Relaxed structures from a DFT study of a free-standing (110) film of 8 cation layers cut from monoclinic (P21/c) Hf0.5Zr0.5O2; Hf and Zr in alternate planes, at -3% biaxial strain, bare

They can include metastable forms, forms that only their symmetry keeps from distorting, and reference structures, such as a clean host or a free molecule. Many lattices were held, and may come from another functional. Learned potentials proposed many of the starting structures, and made any amorphous part.

A bulk crystal (2 Hf, 8 O and 2 Zr atoms), relaxed in r2SCAN+rVV10 with the lattice of the film's plane held:
12
Lattice="5.1113 0 0 -0.7927 7.0317 0 -0.7372 3.3616 3.6857" pbc="T T T"
O 2.154 2.357 0.739
O 4.685 2.452 0.69
O 3.316 6.822 0.823
Zr 0.912 4.118 0.951
Hf 0.068 7.803 1.153
O 0.781 5.981 1.687
O 2.826 4.432 1.993
Zr 3.498 2.6 2.544
Hf 2.654 6.283 2.743
O 0.285 3.563 2.884
O 1.42 8.026 2.926
O -1.111 7.921 2.981

A film (8 Hf, 32 O and 8 Zr atoms), relaxed in r2SCAN+rVV10:
48
Lattice="5.1113 0 0 -0.7927 7.0317 0 0 0 27.3" pbc="T T F"
O 3.415 1.877 7.015
O 0.803 1.714 7.055
O 2.252 6.073 7.165
Zr -0.362 3.378 7.372
Hf 4.62 0.166 7.546
O -0.289 5.419 7.457
O 1.387 3.739 8.414
Zr 2.176 1.931 8.72
Hf 1.377 5.679 8.896
O 0.899 0.289 9.198
O 3.985 3.093 9.153
O 3.513 0.315 9.298
O 2.6 5.207 10.634
O 0.067 5.083 10.689
O 2.079 2.468 10.781
Zr 3.969 6.83 10.957
Hf 3.874 3.525 11.156
O 4.648 1.709 11.591
O 1.517 0.122 11.995
Zr 1.409 5.329 12.477
Hf 1.365 2.003 12.664
O 3.298 6.31 12.85
O 0.126 3.736 12.902
O 2.707 3.634 12.95
O 2.653 1.512 14.325
O 0.118 1.416 14.369
O 1.291 5.877 14.467
Zr 3.985 3.171 14.627
Hf 3.146 6.87 14.818
O 3.866 5.058 15.305
O 0.742 3.475 15.682
Zr 1.474 1.645 16.128
Hf 0.591 5.368 16.344
O 3.302 2.694 16.532
O 0.18 0.072 16.587
O 1.965 6.969 16.646
O 1.836 4.832 17.989
O 1.381 2.085 18.139
O 4.461 4.863 18.092
Zr 3.183 6.516 18.385
Hf 3.166 3.242 18.577
O 3.965 1.431 18.878
Zr 0.735 5.002 19.79
Hf 0.593 1.804 19.893
O -0.198 6.82 19.871
O 2.381 6.05 20.137
O 4.539 3.442 20.232
O 1.945 3.258 20.285

A film (8 Hf, 32 O and 8 Zr atoms), relaxed in r2SCAN+rVV10:
48
Lattice="5.1113 0 0 -0.7927 7.0317 0 0 0 27.3" pbc="T T F"
O 3.426 1.751 7.02
O 0.775 1.801 7.055
O 0.178 5.536 7.188
Zr 4.664 3.497 7.368
O 2.84 5.429 7.411
Hf 4.737 0.106 7.523
Zr 2.162 1.92 8.674
O 1.106 3.642 8.656
Hf 1.475 5.586 8.876
O 0.948 0.207 9.14
O 3.762 3.259 9.078
O 3.539 0.288 9.208
O 0.064 5.084 10.692
O 2.594 5.207 10.669
O 2.15 2.376 10.797
Zr 3.977 6.816 10.938
Hf 3.868 3.515 11.139
O 4.72 1.728 11.471
O 1.481 0.103 12.019
Zr 1.403 5.33 12.479
Hf 1.373 2.004 12.647
O 3.276 6.358 12.833
O 2.72 3.637 12.932
O 0.13 3.72 12.894
O 2.65 1.52 14.32
O 0.113 1.421 14.358
O 1.298 5.873 14.471
Zr 3.987 3.175 14.621
Hf 3.143 6.879 14.813
O 3.873 5.069 15.284
O 0.735 3.48 15.685
Zr 1.471 1.652 16.12
Hf 0.588 5.376 16.341
O 3.296 2.705 16.525
O 0.177 0.079 16.582
O 1.963 6.977 16.642
O 1.832 4.84 17.986
O 1.38 2.09 18.134
O 4.456 4.871 18.087
Zr 3.179 6.523 18.383
Hf 3.163 3.25 18.571
O 3.964 1.44 18.869
Zr 0.731 5.009 19.785
Hf 0.59 1.812 19.888
O -0.203 6.827 19.867
O 2.375 6.06 20.134
O 4.536 3.45 20.226
O 1.942 3.266 20.28
